Relaxed structures: Fm-3m TiN(100) on F-43m TiPtGe(100)

4 cells of TiN(100) on 2 of TiPtGe(100), with [01-1] along [001]; the film is strained by −0.8% and −0.8% in the plane and +0.5% along its normal. The learned potential PET-MAD placed the film on the substrate, for up to three pairs of terminations. DFT then relaxed up to 6 Å on each side of the interface, with the rest of the substrate held and the rest of the film rigid, and the same atoms of each slab alone.

The interface (16 Ge, 24 N, 16 Pt and 40 Ti atoms), relaxed in r2SCAN+rVV10:
96
Lattice="4.1981 4.1981 0 -4.1981 4.1981 0 0 0 50.4" pbc="T T F"
Pt -0.006 6.287 7.364
Ge 0 0.117 8.368
Ge -0.003 4.064 8.365
Ti -1.907 2.098 8.46
Ti 1.903 2.098 8.457
Pt -2.099 4.195 9.931
Pt 2.097 4.194 9.929
Ti 0 0.006 11.373
Ti 0 4.192 11.373
Ge -2.097 6.294 11.401
Ge 2.1 6.293 11.402
Pt 0 2.099 12.863
Pt 0 6.297 12.863
Ge 0 0 14.347
Ti -2.099 2.099 14.347
Ti 2.099 2.099 14.347
Ge 0 4.198 14.347
Pt -2.099 4.198 15.831
Pt 2.099 4.198 15.831
Ti 0 0 17.315
Ge -2.099 2.099 17.315
Ge 2.099 2.099 17.315
Ti 0 4.198 17.315
Pt 0 2.099 18.8
Pt 0 6.297 18.8
Ge 0 0 20.284
Ti -2.099 2.099 20.284
Ti 2.099 2.099 20.284
Ge 0 4.198 20.284
Pt -2.099 4.198 21.768
Pt 2.099 4.198 21.768
Ti 0 0 23.252
Ge -2.099 2.099 23.252
Ge 2.099 2.099 23.252
Ti 0 4.198 23.252
Pt 0 2.099 24.737
Pt 0 6.297 24.737
Ge 0 0.001 26.207
Ge 0 4.198 26.207
Ti -2.096 6.298 26.217
Ti 2.096 6.298 26.217
Pt -2.099 4.199 27.68
Pt 2.099 4.199 27.68
Ti -0.001 4.342 29.131
Ti -0.001 8.255 29.131
Ge -2.026 6.298 29.233
Ge 2.025 6.298 29.233
Pt -0.001 2.101 30.465
Ti -2.075 6.301 32.341
Ti 2.071 6.3 32.34
N -2.101 4.202 32.434
N 2.097 4.202 32.434
N -0.002 6.301 32.373
N -0.002 2.103 32.508
Ti -0.003 4.234 32.465
Ti -0.002 8.367 32.465
N -0.002 0.003 34.491
Ti -0.002 2.103 34.533
N 2.101 2.103 34.468
Ti -2.101 4.202 34.531
N -0.002 4.203 34.491
Ti 2.097 4.202 34.53
N 2.093 6.301 34.468
Ti -0.002 6.301 34.557
Ti -0.002 0.001 36.617
Ti -2.103 2.103 36.628
N -0.002 2.103 36.647
Ti 2.099 2.103 36.627
Ti -0.002 4.205 36.617
N -2.101 4.202 36.663
N 2.097 4.202 36.663
N -0.002 6.301 36.664
N 0 0.004 38.75
N -2.099 2.103 38.75
N 2.099 2.103 38.75
N 0 4.202 38.75
Ti -0.002 2.104 38.78
Ti -2.101 4.203 38.78
Ti 2.097 4.203 38.78
Ti -0.002 6.302 38.78
Ti -0.002 0.003 40.866
Ti -2.101 2.102 40.866
N 0 2.102 40.886
Ti 2.097 2.102 40.866
N -2.1 4.201 40.886
Ti -0.002 4.201 40.866
N 2.099 4.201 40.886
N -0.001 6.3 40.886
Ti 0 2.101 42.874
Ti -2.099 4.2 42.874
Ti 2.099 4.2 42.874
Ti 0 6.3 42.874
N 0.001 0.005 43.066
N -2.098 2.104 43.066
N 2.1 2.104 43.066
N 0.001 4.203 43.066

The strained slab of Fm-3m TiN(100) alone (24 N and 24 Ti atoms), relaxed in r2SCAN+rVV10:
48
Lattice="4.1981 4.1981 0 -4.1981 4.1981 0 0 0 24" pbc="T T F"
N -0.004 2.108 6.657
N -2.103 4.207 6.657
N 2.095 4.206 6.657
N -0.004 6.306 6.657
Ti -0.004 0.009 6.834
Ti -2.103 2.107 6.834
Ti 2.096 2.108 6.834
Ti -0.004 4.207 6.834
N -0.003 0.009 8.813
N -2.103 2.108 8.812
N 2.096 2.108 8.813
N -0.003 4.207 8.813
Ti -0.003 2.108 8.851
Ti -2.102 4.207 8.852
Ti 2.096 4.207 8.851
Ti -0.004 6.306 8.852
Ti -0.003 0.009 10.907
Ti -2.102 2.108 10.907
Ti 2.096 2.108 10.907
Ti -0.003 4.207 10.907
N -0.003 2.108 10.969
N -2.102 4.207 10.969
N 2.096 4.207 10.969
N -0.003 6.306 10.969
N -0.002 0.009 13.047
N -2.101 2.108 13.047
N 2.097 2.108 13.047
N -0.002 4.207 13.047
Ti -0.004 2.109 13.078
Ti -2.103 4.208 13.078
Ti 2.095 4.208 13.078
Ti -0.004 6.307 13.078
Ti -0.004 0.008 15.163
Ti -2.103 2.107 15.163
N -0.002 2.107 15.184
Ti 2.095 2.107 15.163
N -2.101 4.206 15.184
Ti -0.004 4.206 15.163
N 2.097 4.206 15.184
N -0.002 6.305 15.184
Ti -0.002 2.107 17.172
Ti -2.101 4.205 17.172
Ti 2.097 4.205 17.172
Ti -0.002 6.305 17.172
N -0.001 0.01 17.364
N -2.1 2.109 17.364
N 2.098 2.109 17.364
N -0.001 4.208 17.364
